Relaxed structures from a DFT study of Pt on Si's site at the 30° Shockley partial in Si (Fd-3m)

They can include metastable forms and reference structures, such as a clean host or a free molecule. Learned potentials proposed many of the starting structures, and made any amorphous part.

The defect in the perfect supercell (PtSi575, charge +1, net moment 1 μB), relaxed in r2SCAN:
576
Lattice="20.0042 -18.8602 0 20.0042 18.8602 0 0 0 15.3993" pbc="T T T"
Si 22.227 -15.717 -0.001
Si 22.229 -13.359 0
Si 17.783 -12.574 -0.001
Si 24.453 -12.573 0.001
Si 11.114 -10.215 -0.001
Si 17.783 -10.216 -0.001
Si 24.453 -10.216 -0.001
Si 13.337 -9.43 -0.001
Si 20.007 -9.43 0
Si 26.681 -9.43 0.003
Si 13.337 -7.072 0
Si 20.007 -7.072 -0.001
Si 8.89 -6.287 0
Si 15.56 -6.287 0
Si 22.231 -6.285 -0.001
Si 28.929 -6.275 0.002
Si 8.89 -3.93 0
Si 15.559 -3.93 0
Si 22.226 -3.928 -0.002
Si 4.444 -3.144 -0.001
Si 11.113 -3.145 0
Si 17.781 -3.144 0
Si 4.444 -0.786 -0.001
Si 11.113 -0.787 0.001
Si 17.781 -0.786 0.002
Si 6.667 -0.002 0
Si 13.335 -0.003 0.002
Si 20.003 0 0
Si 6.667 2.356 0.001
Si 13.336 2.355 0.004
Si 20.004 2.357 0.002
Si 8.89 3.138 0.002
Si 15.559 3.139 0.004
Si 22.226 3.144 0
Si 8.89 5.496 0.005
Si 15.562 5.496 0.009
Si 22.227 5.501 0.002
Si 11.113 6.274 0.007
Si 17.783 6.283 0.005
Si 24.449 6.288 0
Si 11.117 8.632 0.017
Si 17.785 8.64 0.008
Si 24.449 8.645 0.001
Si 13.353 9.363 0.04
Si 20.006 9.429 0.004
Si 26.672 9.43 -0.001
Si 13.348 11.697 0.048
Si 20.002 11.785 0.004
Si 26.671 11.788 0
Si 15.553 12.564 0.002
Si 22.225 12.574 0.001
Si 22.225 14.93 -0.001
Si 18.894 -15.717 1.923
Si 18.894 -13.359 1.923
Si 25.56 -13.362 1.927
Si 14.449 -12.574 1.923
Si 21.118 -12.573 1.924
Si 14.449 -10.216 1.923
Si 21.119 -10.216 1.924
Si 27.784 -10.221 1.93
Si 10.002 -9.43 1.924
Si 16.672 -9.43 1.924
Si 23.343 -9.43 1.925
Si 10.001 -7.073 1.925
Si 16.672 -7.073 1.924
Si 23.349 -7.073 1.918
Si 30.011 -7.082 1.932
Si 12.225 -6.287 1.925
Si 18.895 -6.286 1.924
Si 25.577 -6.284 1.919
Si 32.227 -6.298 1.939
Si 5.555 -3.93 1.924
Si 12.224 -3.93 1.925
Si 18.893 -3.929 1.925
Si 25.562 -3.928 1.919
Si 32.235 -3.942 1.905
Si 7.778 -3.145 1.925
Si 14.447 -3.145 1.925
Si 21.115 -3.142 1.924
Si 27.782 -3.141 1.921
Si 34.451 -3.145 1.92
Si 1.109 -0.787 1.923
Si 7.778 -0.787 1.925
Si 14.447 -0.787 1.927
Si 21.115 -0.785 1.925
Si 27.783 -0.784 1.918
Si 34.452 -0.787 1.92
Si 3.332 -0.001 1.924
Si 10.001 -0.003 1.926
Si 16.669 -0.002 1.927
Si 23.337 0.002 1.923
Si 30.009 -0.012 1.91
Si 36.674 0 1.922
Si 3.333 2.356 1.924
Si 10.001 2.354 1.928
Si 16.671 2.355 1.93
Si 23.337 2.359 1.925
Si 30.01 2.352 1.913
Si 36.675 2.358 1.922
Si 5.556 3.141 1.926
Si 12.224 3.136 1.93
Si 18.892 3.142 1.928
Si 25.559 3.145 1.922
Si 32.23 3.142 1.92
Si 12.226 5.493 1.934
Si 18.894 5.499 1.931
Si 25.56 5.502 1.924
Si 32.23 5.501 1.921
Si 7.779 6.282 1.929
Si 14.454 6.258 1.944
Si 21.116 6.286 1.928
Si 27.783 6.288 1.922
Si 21.116 8.643 1.929
Si 27.784 8.645 1.924
Si 10.002 9.422 1.934
Si 16.675 9.421 1.935
Si 23.338 9.43 1.926
Si 16.668 11.777 1.937
Si 23.336 11.787 1.926
Si 18.891 12.573 1.926
Si 25.559 12.574 1.925
Si 18.887 14.929 1.922
Si 21.112 15.716 1.922
Si 14.466 8.608 1.966
Si 20.004 -16.503 3.848
Si 22.227 -15.717 3.849
Si 15.56 -13.358 3.847
Si 22.227 -13.36 3.85
Si 17.784 -12.573 3.848
Si 11.115 -10.216 3.848
Si 17.784 -10.215 3.849
Si 13.338 -9.43 3.848
Si 20.007 -9.43 3.849
Si 13.338 -7.073 3.849
Si 20.01 -7.073 3.846
Si 26.674 -7.075 3.849
Si 15.561 -6.287 3.85
Si 22.235 -6.286 3.845
Si 8.889 -3.93 3.85
Si 22.228 -3.929 3.847
Si 28.896 -3.93 3.841
Si 35.563 -3.929 3.846
Si 4.443 -3.144 3.849
Si 24.45 -3.143 3.845
Si 31.118 -3.147 3.83
Si 4.443 -0.787 3.849
Si 24.45 -0.785 3.845
Si 31.12 -0.789 3.837
Si 37.786 -0.785 3.847
Si 0 0 3.848
Si 6.667 -0.002 3.85
Si 26.672 0.002 3.844
Si 33.341 0.001 3.843
Si 26.672 2.359 3.845
Si 33.342 2.358 3.845
Si 28.896 3.14 3.84
Si 35.564 3.144 3.846
Si 28.897 5.499 3.844
Si 24.448 6.288 3.85
Si 31.119 6.287 3.846
Si 26.671 9.431 3.849
Si 22.224 14.931 3.848
Si 17.781 15.717 3.847
Si 24.45 -12.575 3.851
Si 24.45 -10.218 3.851
Si 26.672 -9.432 3.852
Si 8.889 -6.287 3.85
Si 28.894 -6.287 3.851
Si 15.559 -3.93 3.85
Si 11.112 -3.145 3.85
Si 17.781 -3.143 3.85
Si 11.112 -0.788 3.851
Si 17.78 -0.785 3.853
Si 13.335 -0.004 3.852
Si 20.003 0 3.85
Si 6.667 2.355 3.851
Si 13.336 2.353 3.855
Si 20.003 2.358 3.853
Si 8.889 3.14 3.852
Si 15.56 3.132 3.86
Si 22.225 3.144 3.85
Si 8.89 5.497 3.853
Si 15.565 5.487 3.869
Si 22.226 5.502 3.852
Si 11.113 6.281 3.856
Si 17.783 6.283 3.857
Si 11.114 8.637 3.859
Si 17.786 8.64 3.861
Si 24.448 8.645 3.851
Si 13.336 9.421 3.867
Si 20.006 9.429 3.856
Si 13.344 11.777 3.867
Si 20.001 11.785 3.854
Si 26.669 11.788 3.85
Si 15.559 12.574 3.857
Si 22.224 12.574 3.851
Si 18.894 -15.716 5.773
Si 18.894 -13.358 5.774
Si 25.561 -13.361 5.776
Si 14.449 -12.572 5.772
Si 21.117 -12.573 5.774
Si 14.45 -10.215 5.773
Si 21.117 -10.216 5.774
Si 27.783 -10.219 5.777
Si 10.003 -9.43 5.773
Si 16.673 -9.43 5.774
Si 23.339 -9.43 5.775
Si 10.002 -7.073 5.774
Si 16.675 -7.072 5.774
Si 23.34 -7.073 5.773
Si 30.006 -7.075 5.774
Si 12.225 -6.287 5.774
Si 18.899 -6.287 5.773
Si 25.56 -6.285 5.772
Si 32.223 -6.283 5.783
Si 5.554 -3.93 5.774
Si 12.224 -3.93 5.775
Si 18.893 -3.93 5.774
Si 25.561 -3.928 5.769
Si 32.23 -3.927 5.758
Si 7.778 -3.145 5.775
Si 14.447 -3.145 5.776
Si 21.115 -3.143 5.772
Si 27.782 -3.141 5.766
Si 34.451 -3.14 5.768
Si 1.111 -0.785 5.773
Si 7.778 -0.787 5.775
Si 14.447 -0.787 5.777
Si 21.115 -0.786 5.774
Si 27.784 -0.784 5.767
Si 34.453 -0.783 5.768
Si 3.334 0 5.774
Si 10.001 -0.002 5.776
Si 16.67 -0.002 5.78
Si 23.337 0.001 5.771
Si 30.005 0.003 5.76
Si 36.675 0.002 5.771
Si 3.334 2.357 5.774
Si 10.001 2.355 5.777
Si 16.671 2.356 5.786
Si 23.338 2.358 5.773
Si 30.007 2.36 5.766
Si 36.675 2.359 5.771
Si 5.556 3.142 5.775
Si 12.224 3.14 5.779
Si 18.892 3.143 5.779
Si 25.56 3.145 5.77
Si 32.23 3.146 5.769
Si 12.224 5.497 5.781
Si 18.893 5.5 5.782
Si 25.561 5.502 5.773
Si 32.231 5.503 5.771
Si 7.779 6.284 5.777
Si 14.446 6.283 5.787
Si 21.115 6.287 5.779
Si 27.784 6.288 5.769
Si 14.449 8.641 5.793
Si 21.115 8.644 5.781
Si 27.784 8.645 5.772
Si 10.001 9.428 5.78
Si 16.669 9.43 5.783
Si 23.337 9.431 5.777
Si 16.671 11.786 5.782
Si 23.332 11.787 5.778
Si 18.891 12.575 5.779
Si 25.556 12.573 5.776
Si 18.893 14.932 5.773
Si 21.115 15.718 5.774
Si 20.005 -16.501 7.698
Si 22.228 -15.716 7.699
Si 15.561 -13.357 7.697
Si 22.228 -13.359 7.699
Si 17.784 -12.572 7.699
Si 24.45 -12.574 7.7
Si 11.115 -10.215 7.698
Si 17.784 -10.215 7.699
Si 24.451 -10.217 7.7
Si 13.338 -9.43 7.698
Si 20.008 -9.429 7.7
Si 26.672 -9.43 7.7
Si 13.338 -7.072 7.699
Si 20.009 -7.072 7.7
Si 26.672 -7.073 7.696
Si 8.89 -6.287 7.699
Si 15.562 -6.287 7.699
Si 22.232 -6.285 7.7
Si 28.891 -6.282 7.693
Si 8.889 -3.93 7.7
Si 15.559 -3.93 7.7
Si 22.226 -3.929 7.697
Si 28.893 -3.926 7.691
Si 35.564 -3.924 7.693
Si 4.444 -3.144 7.7
Si 11.113 -3.144 7.7
Si 17.782 -3.145 7.7
Si 24.447 -3.141 7.693
Si 31.113 -3.133 7.675
Si 4.444 -0.786 7.699
Si 11.113 -0.787 7.701
Si 17.783 -0.788 7.702
Si 24.448 -0.784 7.695
Si 31.117 -0.777 7.685
Si 37.787 -0.783 7.696
Si 0.001 0.002 7.697
Si 6.667 -0.001 7.7
Si 13.335 -0.002 7.702
Si 20.004 -0.001 7.7
Si 26.669 0.004 7.691
Si 33.34 0.005 7.691
Si 6.667 2.356 7.7
Si 13.335 2.356 7.704
Si 20.005 2.356 7.702
Si 26.671 2.361 7.694
Si 33.342 2.362 7.694
Si 8.89 3.142 7.702
Si 15.556 3.147 7.71
Si 22.227 3.143 7.699
Si 35.565 3.146 7.696
Si 28.892 3.151 7.688
Si 8.89 5.499 7.702
Si 15.556 5.508 7.715
Si 22.228 5.501 7.701
Si 28.895 5.507 7.694
Si 11.113 6.285 7.705
Si 17.78 6.288 7.708
Si 24.45 6.287 7.699
Si 31.119 6.288 7.696
Si 11.111 8.642 7.705
Si 17.779 8.645 7.708
Si 24.45 8.645 7.701
Si 13.331 9.434 7.716
Si 20.002 9.431 7.706
Si 26.673 9.43 7.698
Si 13.338 11.789 7.707
Si 19.994 11.787 7.708
Si 26.671 11.787 7.699
Si 15.555 12.58 7.706
Si 22.22 12.575 7.705
Si 22.225 14.931 7.699
Si 17.782 15.72 7.696
Si 18.895 -15.714 9.623
Si 18.895 -13.357 9.624
Si 25.561 -13.36 9.625
Si 14.449 -12.572 9.622
Si 21.119 -12.572 9.625
Si 14.449 -10.215 9.623
Si 21.119 -10.215 9.625
Si 27.785 -10.217 9.624
Si 10.003 -9.43 9.623
Si 16.673 -9.43 9.624
Si 23.344 -9.428 9.626
Si 10.002 -7.073 9.624
Si 16.673 -7.072 9.625
Si 23.345 -7.072 9.627
Si 30.003 -7.072 9.616
Si 12.226 -6.287 9.624
Si 18.896 -6.287 9.625
Si 25.57 -6.281 9.622
Si 32.213 -6.264 9.629
Si 5.555 -3.929 9.624
Si 12.225 -3.93 9.625
Si 18.894 -3.93 9.625
Si 25.556 -3.925 9.618
Si 32.227 -3.91 9.599
Si 7.779 -3.144 9.625
Si 14.447 -3.145 9.625
Si 21.116 -3.143 9.623
Si 27.774 -3.135 9.609
Si 34.451 -3.134 9.613
Si 1.11 -0.785 9.623
Si 7.779 -0.786 9.625
Si 14.447 -0.787 9.626
Si 21.116 -0.786 9.624
Si 27.779 -0.778 9.616
Si 34.453 -0.778 9.615
Si 3.334 0 9.624
Si 10.002 -0.001 9.626
Si 16.67 -0.002 9.626
Si 23.337 0.001 9.621
Si 29.996 0.019 9.6
Si 36.676 0.005 9.62
Si 3.334 2.358 9.624
Si 10.002 2.357 9.627
Si 16.671 2.356 9.629
Si 23.338 2.358 9.624
Si 30.003 2.373 9.613
Si 36.676 2.362 9.621
Si 5.557 3.143 9.625
Si 12.225 3.142 9.629
Si 18.893 3.142 9.627
Si 25.56 3.145 9.621
Si 32.229 3.147 9.618
Si 12.224 5.501 9.63
Si 18.894 5.5 9.629
Si 25.561 5.502 9.623
Si 32.23 5.504 9.621
Si 7.78 6.286 9.626
Si 14.441 6.297 9.644
Si 21.116 6.286 9.626
Si 27.784 6.288 9.621
Si 21.116 8.643 9.628
Si 27.784 8.645 9.623
Si 14.441 8.665 9.646
Si 10.001 9.432 9.627
Si 16.666 9.433 9.638
Si 23.338 9.43 9.626
Si 16.651 11.787 9.634
Si 23.336 11.787 9.626
Si 18.881 12.578 9.637
Si 25.56 12.573 9.625
Si 18.892 14.933 9.622
Si 21.116 15.718 9.624
Si 20.005 -16.501 11.548
Si 22.229 -15.715 11.549
Si 15.561 -13.357 11.548
Si 22.23 -13.357 11.55
Si 17.784 -12.572 11.548
Si 11.114 -10.215 11.548
Si 17.784 -10.215 11.549
Si 13.337 -9.43 11.548
Si 20.008 -9.429 11.549
Si 13.337 -7.073 11.549
Si 20.008 -7.072 11.55
Si 8.89 -6.287 11.549
Si 15.56 -6.287 11.549
Si 22.231 -6.285 11.549
Si 28.917 -6.268 11.543
Si 8.89 -3.93 11.549
Si 15.559 -3.93 11.55
Si 22.226 -3.928 11.548
Si 28.884 -3.913 11.536
Si 35.564 -3.918 11.538
Si 4.444 -3.143 11.549
Si 11.113 -3.145 11.55
Si 17.782 -3.144 11.549
Si 24.447 -3.141 11.545
Si 31.091 -3.098 11.493
Si 4.445 -0.786 11.549
Si 24.448 -0.783 11.546
Si 37.786 -0.782 11.545
Si 31.109 -0.745 11.526
Si 0.002 0.003 11.548
Si 6.668 0 11.55
Si 20.004 0 11.549
Si 26.669 0.004 11.543
Si 33.34 0.006 11.538
Si 26.671 2.361 11.546
Si 33.342 2.365 11.544
Si 22.227 3.144 11.549
Si 28.894 3.146 11.543
Si 35.565 3.146 11.546
Si 28.895 5.503 11.547
Si 24.45 6.287 11.549
Si 31.118 6.288 11.547
Si 26.672 9.43 11.549
Si 26.671 11.788 11.549
Si 22.225 14.931 11.549
Si 17.786 15.722 11.546
Si 24.454 -12.571 11.55
Si 24.455 -10.213 11.552
Si 26.683 -9.425 11.551
Si 26.681 -7.07 11.553
Si 11.113 -0.787 11.55
Si 17.782 -0.787 11.551
Si 13.336 -0.002 11.551
Si 6.668 2.358 11.55
Si 13.336 2.356 11.553
Si 20.005 2.357 11.551
Si 8.891 3.142 11.552
Si 15.558 3.14 11.553
Si 8.892 5.501 11.551
Si 15.561 5.498 11.556
Si 22.228 5.501 11.551
Si 11.114 6.283 11.555
Si 17.783 6.284 11.554
Si 11.112 8.643 11.551
Si 17.784 8.641 11.556
Si 24.45 8.644 11.55
Si 20.005 9.429 11.553
Si 13.32 9.454 11.592
Si 13.292 11.832 11.579
Si 20.002 11.786 11.553
Si 15.543 12.59 11.58
Si 22.225 12.574 11.551
Si 32.19 -3.918 13.38
Si 18.892 -15.72 13.473
Si 18.892 -13.361 13.473
Si 25.568 -13.352 13.475
Si 14.449 -12.573 13.473
Si 21.117 -12.575 13.474
Si 14.449 -10.215 13.473
Si 21.118 -10.216 13.474
Si 27.795 -10.2 13.478
Si 10.002 -9.43 13.473
Si 16.672 -9.43 13.474
Si 23.343 -9.429 13.475
Si 10.002 -7.073 13.474
Si 16.672 -7.072 13.474
Si 23.343 -7.073 13.474
Si 30.059 -7.046 13.46
Si 12.225 -6.287 13.474
Si 18.895 -6.286 13.474
Si 25.569 -6.282 13.472
Si 5.555 -3.93 13.474
Si 12.225 -3.93 13.475
Si 18.893 -3.929 13.474
Si 25.558 -3.925 13.47
Si 34.443 -3.163 13.461
Si 7.779 -3.144 13.474
Si 14.447 -3.145 13.475
Si 21.115 -3.143 13.473
Si 27.778 -3.137 13.466
Si 1.111 -0.785 13.473
Si 7.779 -0.787 13.475
Si 14.447 -0.787 13.476
Si 21.115 -0.785 13.474
Si 27.779 -0.78 13.468
Si 34.438 -0.789 13.465
Si 3.335 0.002 13.474
Si 10.002 -0.002 13.475
Si 16.67 -0.002 13.476
Si 23.337 0.001 13.472
Si 30.002 0.003 13.464
Si 36.67 -0.008 13.47
Si 3.336 2.361 13.474
Si 10.002 2.356 13.476
Si 16.671 2.356 13.478
Si 23.338 2.359 13.474
Si 30.006 2.363 13.47
Si 36.67 2.354 13.471
Si 5.561 3.147 13.475
Si 12.225 3.14 13.478
Si 18.893 3.142 13.476
Si 25.56 3.145 13.472
Si 32.229 3.144 13.47
Si 12.226 5.499 13.48
Si 18.894 5.499 13.479
Si 25.561 5.502 13.473
Si 32.23 5.503 13.472
Si 7.792 6.294 13.477
Si 14.449 6.279 13.481
Si 21.116 6.286 13.476
Si 27.783 6.288 13.472
Si 14.454 8.638 13.49
Si 21.117 8.643 13.478
Si 27.784 8.645 13.473
Si 10.037 9.442 13.485
Si 16.674 9.425 13.482
Si 23.339 9.43 13.475
Si 16.669 11.781 13.484
Si 23.336 11.787 13.475
Si 18.892 12.574 13.478
Si 25.559 12.573 13.474
Si 18.889 14.93 13.473
Si 21.114 15.718 13.474
Pt 32.275 -6.26 13.554
Si 20.003 -16.504 15.398
Si 15.559 -13.36 15.397
Si 26.689 -7.076 15.386
Si 28.891 -3.922 15.389
Si 35.548 -3.94 15.394
Si 31.12 -3.174 15.373
Si 24.448 -3.141 15.396
Si 24.448 -0.784 15.397
Si 31.124 -0.796 15.376
Si 37.781 -0.79 15.396
Si 26.67 0.003 15.395
Si 33.34 -0.003 15.394
Si 26.671 2.36 15.396
Si 33.34 2.358 15.393
Si 28.893 3.145 15.395
Si 35.563 3.142 15.396
Si 28.895 5.503 15.397
Si 31.118 6.287 15.397
Si 17.772 15.712 15.395
Si 20.002 18.858 15.397
